Relaxed structures: Ag(111) on TiO2(100) (rutile structure)

The metal film is strained to fit the substrate, and the learned potential PET-MAD placed it. DFT then relaxed the substrate's upper half and the film's two nearest planes, with the rest of the film rigid.

The substrate's slab alone (40 O and 20 Ti atoms), relaxed in r2SCAN+rVV10:
60
Lattice="-4.5833 -5.9037 0 9.1667 -2.9518 0 0 0 29.512" pbc="T T F"
O -2.968 -5.904 5.5
O 1.616 -5.904 5.5
O 6.199 -5.904 5.5
O 1.616 -2.952 5.5
O 6.199 -2.952 5.5
Ti 2.113 -7.379 6.474
Ti -2.47 -4.427 6.474
Ti 2.113 -4.427 6.474
Ti 6.697 -4.427 6.474
Ti 2.113 -1.476 6.474
O -1.281 -5.904 7.274
O 3.303 -5.904 7.274
O -1.281 -2.952 7.274
O 3.303 -2.952 7.274
O 7.886 -2.952 7.274
O 0.923 -7.38 7.854
O 5.506 -7.38 7.854
O 0.923 -4.428 7.854
O 5.506 -4.428 7.854
O 0.923 -1.476 7.854
Ti -0.134 -5.903 8.718
Ti 4.449 -5.903 8.718
Ti -0.134 -2.951 8.718
Ti 4.449 -2.951 8.718
Ti 9.033 -2.951 8.718
O 3.686 -7.38 9.639
O -0.897 -4.428 9.639
O 3.686 -4.428 9.639
O -0.897 -1.476 9.639
O 3.686 -1.476 9.639
O -3.198 -5.904 10.172
O 1.385 -5.904 10.172
O 5.969 -5.904 10.172
O 1.385 -2.952 10.172
O 5.969 -2.952 10.172
Ti 2.163 -7.38 11.079
Ti -2.421 -4.428 11.079
Ti 2.163 -4.428 11.079
Ti 6.746 -4.428 11.079
Ti 2.163 -1.476 11.079
O -1.354 -5.904 11.932
O 3.23 -5.904 11.932
O -1.354 -2.952 11.932
O 3.23 -2.952 11.932
O 7.813 -2.952 11.932
O 1.026 -7.38 12.531
O 5.61 -7.38 12.531
O 1.026 -4.428 12.531
O 5.61 -4.428 12.531
O 1.026 -1.476 12.531
Ti -0.171 -5.904 13.32
Ti 4.413 -5.904 13.32
Ti -0.171 -2.952 13.32
Ti 4.413 -2.952 13.32
Ti 8.996 -2.952 13.32
O 3.909 -7.38 14.29
O -0.674 -4.428 14.29
O 3.909 -4.428 14.29
O -0.674 -1.476 14.29
O 3.909 -1.476 14.29

The strained film alone (40 Ag atoms), relaxed in r2SCAN+rVV10:
40
Lattice="-4.5833 -5.9037 0 9.1667 -2.9518 0 0 0 29.512" pbc="T T F"
Ag 1.613 -7.417 16.337
Ag 4.363 -6.826 16.337
Ag -2.97 -5.941 16.337
Ag -0.22 -5.35 16.337
Ag 2.53 -4.76 16.337
Ag 5.28 -4.17 16.337
Ag 8.03 -3.579 16.337
Ag -2.053 -3.284 16.337
Ag 0.697 -2.694 16.337
Ag 3.447 -2.103 16.337
Ag 3.157 -7.892 18.762
Ag -1.426 -6.416 18.762
Ag 1.324 -5.825 18.762
Ag 4.074 -5.235 18.762
Ag 6.824 -4.645 18.762
Ag -3.259 -4.35 18.762
Ag -0.509 -3.759 18.762
Ag 2.241 -3.169 18.762
Ag 4.991 -2.578 18.762
Ag 0.407 -1.103 18.762
Ag 4.683 -8.368 21.158
Ag 0.099 -6.892 21.158
Ag 2.849 -6.302 21.158
Ag 5.599 -5.712 21.158
Ag -1.734 -4.826 21.158
Ag 1.016 -4.236 21.158
Ag 3.766 -3.645 21.158
Ag 6.516 -3.055 21.158
Ag -0.817 -2.17 21.158
Ag 1.933 -1.579 21.158
Ag 1.627 -7.384 23.511
Ag 4.377 -6.794 23.511
Ag -2.956 -5.908 23.511
Ag -0.206 -5.318 23.511
Ag 2.544 -4.728 23.511
Ag 5.294 -4.137 23.511
Ag 8.044 -3.547 23.511
Ag -2.04 -3.252 23.511
Ag 0.71 -2.661 23.511
Ag 3.46 -2.071 23.511
